Relaxed crystal structures

ThHf2Se6 (P-31m), relaxed in r2SCAN+D4:
{"group": "P-31m", "cell": {"a": 6.852, "c": 6.297}, "sites": [["Th", "1a", 0, 0, 0], ["Hf", "2c", "1/3", "2/3", 0], ["Se", "6k", 0.3577, 0, 0.2444]]}

Lu2Se3 (R-3m), relaxed in r2SCAN+D4:
{"group": "R-3m", "cell": {"a": 4.02, "c": 28.981}, "sites": [["Lu", "6c", 0, 0, 0.3969], ["Se", "3a", 0, 0, 0], ["Se", "6c", 0, 0, 0.2231]]}

Sc2Se3 (R-3m), relaxed in r2SCAN+D4:
{"group": "R-3m", "cell": {"a": 3.86, "c": 28.28}, "sites": [["Sc", "6c", 0, 0, 0.3961], ["Se", "3a", 0, 0, 0], ["Se", "6c", 0, 0, 0.2234]]}

Lu2Ge2Se5 (P-3m1), relaxed in r2SCAN+D4:
{"group": "P-3m1", "cell": {"a": 4.016, "c": 16.185}, "sites": [["Se", "1a", 0, 0, 0], ["Ge", "2d", "1/3", "2/3", 0.0988], ["Se", "2d", "2/3", "1/3", 0.2016], ["Lu", "2c", 0, 0, 0.3155], ["Se", "2d", "1/3", "2/3", 0.3991]]}

Lu4Hf3Se12 (C2/m), relaxed in r2SCAN+D4:
{"group": "C2/m", "cell": {"a": 6.742, "b": 11.834, "c": 12.744, "beta": 100.18}, "sites": [["Hf", "2a", 0, 0, 0], ["Hf", "4i", 0.4153, 0, 0.2611], ["Lu", "8j", 0.4185, 0.3342, 0.2548], ["Se", "4i", 0.7119, 0, 0.1202], ["Se", "8j", 0.2117, 0.1572, 0.1212], ["Se", "4i", 0.1366, 0, 0.3748], ["Se", "8j", 0.6159, 0.1605, 0.3702]]}

Lu2Se3 (C2/m), relaxed in r2SCAN+D4:
{"group": "C2/m", "cell": {"a": 6.916, "b": 12.082, "c": 16.089, "beta": 90.03}, "sites": [["Se", "2a", 0, 0, 0], ["Se", "4g", 0, 0.3236, 0], ["Lu", "8j", 0.3309, 0.3364, 0.1], ["Se", "4i", 0.6705, 0, 0.1995], ["Se", "8j", 0.1603, 0.1725, 0.2001], ["Lu", "4i", -0.003, 0, 0.3137], ["Lu", "8j", -0.0028, 0.3322, 0.3145], ["Se", "4i", 0.3318, 0, 0.3971], ["Se", "8j", 0.3317, 0.3341, 0.3993]]}

Lu8Hf3Se18 (C2), relaxed in r2SCAN+D4:
{"group": "C2", "cell": {"a": 20.346, "b": 11.845, "c": 12.991, "beta": 99.94}, "sites": [["Lu", "2a", 0, 0, 0], ["Lu", "2a", 0, 0.34, 0], ["Lu", "4c", 0.3266, 0.012, 0.0004], ["Hf", "4c", 0.1418, 0.0029, 0.2659], ["Hf", "4c", 0.4716, 0.011, 0.2692], ["Hf", "4c", 0.8075, 0.0063, 0.2623], ["Lu", "4c", 0.1426, 0.3421, 0.2635], ["Lu", "4c", 0.4729, 0.3409, 0.257], ["Lu", "4c", 0.8055, 0.3401, 0.2609], ["Lu", "4c", 0.141, 0.6748, 0.2585], ["Lu", "4c", 0.4735, 0.6701, 0.2643], ["Lu", "4c", 0.8066, 0.675, 0.2581], ["Se", "4c", 0.2346, 0.0066, 0.1309], ["Se", "4c", 0.5698, 0.0051, 0.1252], ["Se", "4c", 0.9035, 0.0084, 0.1292], ["Se", "4c", 0.0697, 0.1724, 0.1257], ["Se", "4c", 0.4058, 0.164, 0.1302], ["Se", "4c", 0.7395, 0.1692, 0.13], ["Se", "4c", 0.0734, 0.8481, 0.13], ["Se", "4c", 0.4048, 0.8476, 0.1283], ["Se", "4c", 0.7389, 0.8482, 0.1299], ["Se", "4c", 0.0472, 0.0059, 0.3753], ["Se", "4c", 0.3783, 0.0065, 0.3769], ["Se", "4c", 0.7129, 0.0098, 0.375], ["Se", "4c", 0.2055, 0.1662, 0.3725], ["Se", "4c", 0.5402, 0.168, 0.3727], ["Se", "4c", 0.8718, 0.1686, 0.3737], ["Se", "4c", 0.2059, 0.8458, 0.3762], ["Se", "4c", 0.5389, 0.8476, 0.3717], ["Se", "4c", 0.8728, 0.8472, 0.3728]]}

Lu8Hf3Se18 (C2), relaxed in r2SCAN+rVV10:
{"group": "C2", "cell": {"a": 20.293, "b": 11.813, "c": 12.886, "beta": 99.99}, "sites": [["Lu", "2a", 0, 0, 0], ["Lu", "2a", 0, 0.3399, 0], ["Lu", "4c", 0.3267, 0.0121, 0.0004], ["Hf", "4c", 0.142, 0.0031, 0.2674], ["Hf", "4c", 0.4719, 0.0111, 0.2705], ["Hf", "4c", 0.8078, 0.0065, 0.2636], ["Lu", "4c", 0.1428, 0.3422, 0.2649], ["Lu", "4c", 0.4731, 0.341, 0.2584], ["Lu", "4c", 0.8057, 0.3404, 0.2626], ["Lu", "4c", 0.1413, 0.675, 0.2602], ["Lu", "4c", 0.4736, 0.6703, 0.2657], ["Lu", "4c", 0.8068, 0.6751, 0.2594], ["Se", "4c", 0.2343, 0.0067, 0.1311], ["Se", "4c", 0.5696, 0.0057, 0.1259], ["Se", "4c", 0.9032, 0.0086, 0.1294], ["Se", "4c", 0.0702, 0.1724, 0.1263], ["Se", "4c", 0.406, 0.1646, 0.1303], ["Se", "4c", 0.7397, 0.1699, 0.1303], ["Se", "4c", 0.0737, 0.8476, 0.1303], ["Se", "4c", 0.4047, 0.8472, 0.1289], ["Se", "4c", 0.739, 0.8478, 0.13], ["Se", "4c", 0.0474, 0.006, 0.3779], ["Se", "4c", 0.3787, 0.0068, 0.3795], ["Se", "4c", 0.7132, 0.0098, 0.3776], ["Se", "4c", 0.206, 0.1665, 0.3754], ["Se", "4c", 0.5405, 0.1683, 0.3756], ["Se", "4c", 0.8722, 0.1688, 0.3765], ["Se", "4c", 0.2062, 0.846, 0.3792], ["Se", "4c", 0.5393, 0.8476, 0.3745], ["Se", "4c", 0.8732, 0.8472, 0.3754]]}

Lu8Hf3Se18 (C2/m), relaxed in r2SCAN+D4:
{"group": "C2/m", "cell": {"a": 20.285, "b": 11.882, "c": 6.821, "beta": 108.85}, "sites": [["Hf", "2a", 0, 0, 0], ["Hf", "4i", 0.342, 0, 0.0134], ["Lu", "4g", 0, 0.34, 0], ["Lu", "8j", 0.3334, 0.3299, -0.0044], ["Lu", "4i", 0.1678, 0, 0.5021], ["Se", "4i", 0.2497, 0, 0.2506], ["Se", "4i", 0.5867, 0, 0.2398], ["Se", "4i", 0.917, 0, 0.2396], ["Se", "8j", 0.0782, 0.1586, 0.2458], ["Se", "8j", 0.4122, 0.163, 0.2379], ["Se", "8j", 0.7481, 0.1578, 0.2404]]}

Lu8Hf3Se18 (Cm), relaxed in r2SCAN+D4:
{"group": "Cm", "cell": {"a": 6.787, "b": 11.758, "c": 19.291, "beta": 96.71}, "sites": [["Lu", "2a", 0, 0, 0], ["Lu", "4b", -0.0018, 0.3327, -0.0004], ["Lu", "2a", 0.7232, 0, 0.1739], ["Lu", "2a", 0.2779, 0, 0.8325], ["Hf", "2a", 0.4453, 0, 0.3437], ["Lu", "4b", 0.4415, 0.3338, 0.3409], ["Lu", "2a", 0.5466, 0, 0.6559], ["Hf", "4b", 0.549, 0.3342, 0.656], ["Se", "2a", 0.3635, 0, 0.0824], ["Se", "4b", 0.3575, 0.3347, 0.0817], ["Se", "2a", 0.0833, 0, 0.2537], ["Se", "4b", 0.0733, 0.3397, 0.2545], ["Se", "2a", 0.7871, 0, 0.4195], ["Se", "4b", 0.8066, 0.3396, 0.4175], ["Se", "2a", 0.6344, 0, 0.9126], ["Se", "4b", 0.6374, 0.3349, 0.9132], ["Se", "2a", 0.9203, 0, 0.7403], ["Se", "4b", 0.9, 0.3305, 0.7406], ["Se", "2a", 0.1719, 0, 0.5799], ["Se", "4b", 0.1971, 0.3254, 0.5816]]}
